Relaxed surfaces of Hg2Cd2ZnSe5 (I-4m2)

Miller indices refer to the conventional cell with roughly a = 4.3 Å, c = 30.7 Å. A slab's termination, or an adsorbate's site, needn't be the most stable one. Unless it was free, the lattice is the bulk crystal's, which may come from another functional.

A (001) slab (4 Cd, 4 Hg, 10 Se and 2 Zn atoms), relaxed in r2SCAN+rVV10 with the first 10 atoms held:
20
Lattice="5.9952 0 0 0 5.9952 0 0 0 29.5936" pbc="T T F"
Se 4.496 1.499 11.969
Se 1.499 4.496 11.969
Cd 0 0 13.529
Cd 2.998 2.998 13.529
Se 1.499 1.499 15.099
Se 4.496 4.496 15.099
Zn 2.998 0 16.388
Zn 0 2.998 16.388
Se 4.496 1.499 17.677
Se 1.499 4.496 17.677
Hg 0 0 8.534
Se 1.728 1.728 8.702
Se 4.268 4.268 8.702
Hg 2.998 0 10.352
Hg 0 2.998 10.352
Cd 0 0 19.265
Cd 2.998 2.998 19.265
Se 1.726 1.272 20.885
Se 4.269 4.724 20.885
Hg 0 2.998 21.059

A (1 1 10) slab (10 Cd, 10 Hg, 25 Se and 5 Zn atoms), relaxed in r2SCAN+rVV10:
50
Lattice="5.9952 0 0 0 21.3563 0 0 0 23.2473" pbc="T T F"
Se 4.526 10.737 6.927
Se 4.516 6.36 7.015
Se 4.404 15.166 7.107
Se 4.631 1.936 7.267
Se 4.327 19.429 7.504
Hg 5.712 8.561 7.736
Hg 5.6 12.964 7.73
Cd 5.712 4.211 7.834
Cd 5.629 17.26 7.973
Zn 5.662 21.313 8.099
Hg 3.169 10.761 9.162
Hg 3.279 6.448 9.331
Cd 3.118 2.044 9.41
Se 1.604 12.936 9.419
Cd 3.095 15.122 9.392
Se 1.699 4.267 9.493
Se 1.656 8.586 9.459
Se 1.583 21.242 9.542
Zn 3.073 19.255 9.581
Se 1.571 17.278 9.681
Se 4.503 10.841 11.536
Hg 0.106 4.208 11.619
Se 4.648 6.471 11.624
Hg 0.106 8.734 11.628
Cd 0.06 12.976 11.55
Se 4.542 15.167 11.642
Zn 0.049 17.149 11.624
Se 4.542 19.131 11.606
Se 4.503 2.1 11.711
Cd 0.06 21.322 11.697
Se 1.571 17.02 13.566
Se 1.583 13.055 13.706
Zn 3.073 15.042 13.667
Se 1.604 0.005 13.828
Se 1.656 4.355 13.789
Se 1.699 8.674 13.754
Cd 3.118 10.898 13.838
Hg 3.279 6.494 13.917
Cd 3.095 19.176 13.856
Hg 3.169 2.18 14.086
Zn 5.662 12.984 15.149
Cd 5.629 17.037 15.274
Cd 5.712 8.73 15.413
Hg 5.712 4.38 15.512
Hg 5.6 21.333 15.518
Se 4.327 14.869 15.744
Se 4.631 11.005 15.981
Se 4.404 19.132 16.141
Se 4.516 6.581 16.232
Se 4.526 2.204 16.32

A (001) slab (2 Cd, 2 Hg, 5 Se and 1 Zn atoms), relaxed in r2SCAN+rVV10 with the first 4 atoms held:
10
Lattice="4.2392 0 0 0 4.2392 0 0 0 28.0022" pbc="T T F"
Cd 0 0 11.938
Se 0 2.12 13.507
Zn 2.12 2.12 14.797
Se 2.12 0 16.086
Se 0 2.12 7.242
Hg 2.12 2.12 8.705
Se 2.12 0 10.404
Cd 0 0 17.643
Se 0 2.12 19.244
Hg 2.12 2.12 20.904

A (100) slab (10 Cd, 10 Hg, 25 Se and 5 Zn atoms), relaxed in r2SCAN+rVV10:
50
Lattice="4.2392 0 0 0 30.4271 0 0 0 22.8585" pbc="T T F"
Se 2.12 7.602 6.894
Se 2.12 19.627 6.864
Se 2.12 1.221 7.034
Se 2.12 26.072 6.969
Se 2.12 14.01 7.183
Zn 0 0.262 7.744
Hg 0 6.327 7.675
Cd 0 18.391 7.66
Hg 0 24.782 7.715
Cd 0 12.693 7.78
Hg 2.12 21.064 9.049
Hg 2.12 8.974 9.126
Cd 2.12 2.726 9.188
Cd 2.12 27.388 9.236
Se 0 4.316 9.304
Se 0 10.61 9.309
Zn 2.12 15.147 9.328
Se 0 22.698 9.26
Se 0 16.47 9.387
Se 0 28.976 9.422
Se 2.12 1.274 11.429
Hg 0 5.942 11.429
Se 2.12 7.554 11.429
Cd 0 12.184 11.429
Se 2.12 13.803 11.429
Cd 0 18.154 11.429
Se 2.12 19.728 11.429
Hg 0 24.233 11.429
Se 2.12 25.868 11.429
Zn 0 30.372 11.429
Se 0 28.976 13.436
Se 0 10.61 13.549
Zn 2.12 15.147 13.531
Se 0 16.47 13.472
Se 0 4.316 13.555
Se 0 22.698 13.598
Cd 2.12 27.388 13.623
Cd 2.12 2.726 13.671
Hg 2.12 8.974 13.733
Hg 2.12 21.064 13.81
Zn 0 0.262 15.115
Cd 0 12.693 15.078
Hg 0 24.782 15.144
Hg 0 6.327 15.183
Cd 0 18.391 15.198
Se 2.12 14.01 15.676
Se 2.12 1.221 15.824
Se 2.12 26.072 15.89
Se 2.12 7.602 15.965
Se 2.12 19.627 15.994

A (116) slab (8 Cd, 8 Hg, 20 Se and 4 Zn atoms), relaxed in r2SCAN+rVV10 with the first 18 atoms held:
40
Lattice="5.9952 0 0 0 17.6727 0 0 0 26.3215" pbc="T T F"
Se 4.496 8.53 10.912
Se 1.499 14.969 11.236
Hg 0 6.393 11.39
Se 4.496 4.26 11.871
Zn 2.998 13.097 11.871
Hg 0 2.128 12.351
Se 1.499 11.224 12.505
Se 4.496 17.663 12.829
Cd 2.998 9.11 12.996
Cd 0 15.558 13.325
Se 1.499 7.005 13.493
Se 4.496 13.444 13.817
Hg 2.998 4.868 13.971
Se 1.499 2.735 14.451
Zn 0 11.571 14.451
Hg 2.998 0.602 14.931
Se 4.496 9.699 15.085
Se 1.499 16.138 15.409
Se 4.335 2.997 7.526
Hg 0.006 4.644 8.261
Se 4.476 16.398 8.608
Cd 5.538 1.033 8.786
Se 1.67 6.154 9.235
Hg 2.958 3.902 9.728
Se 4.218 12.714 9.784
Zn 5.543 14.684 9.877
Se 1.592 1.62 10.256
Cd 3.01 17.077 10.7
Cd 5.562 10.822 10.847
Cd 2.565 13.846 15.474
Cd 0.013 7.591 15.621
Se 4.59 5.375 16.066
Zn 2.545 9.984 16.445
Se 1.221 11.954 16.537
Hg 5.955 3.093 16.594
Se 4.668 0.841 17.087
Cd 2.541 5.962 17.535
Se 1.478 8.27 17.714
Hg 3.003 2.352 18.061
Se 1.338 3.998 18.795
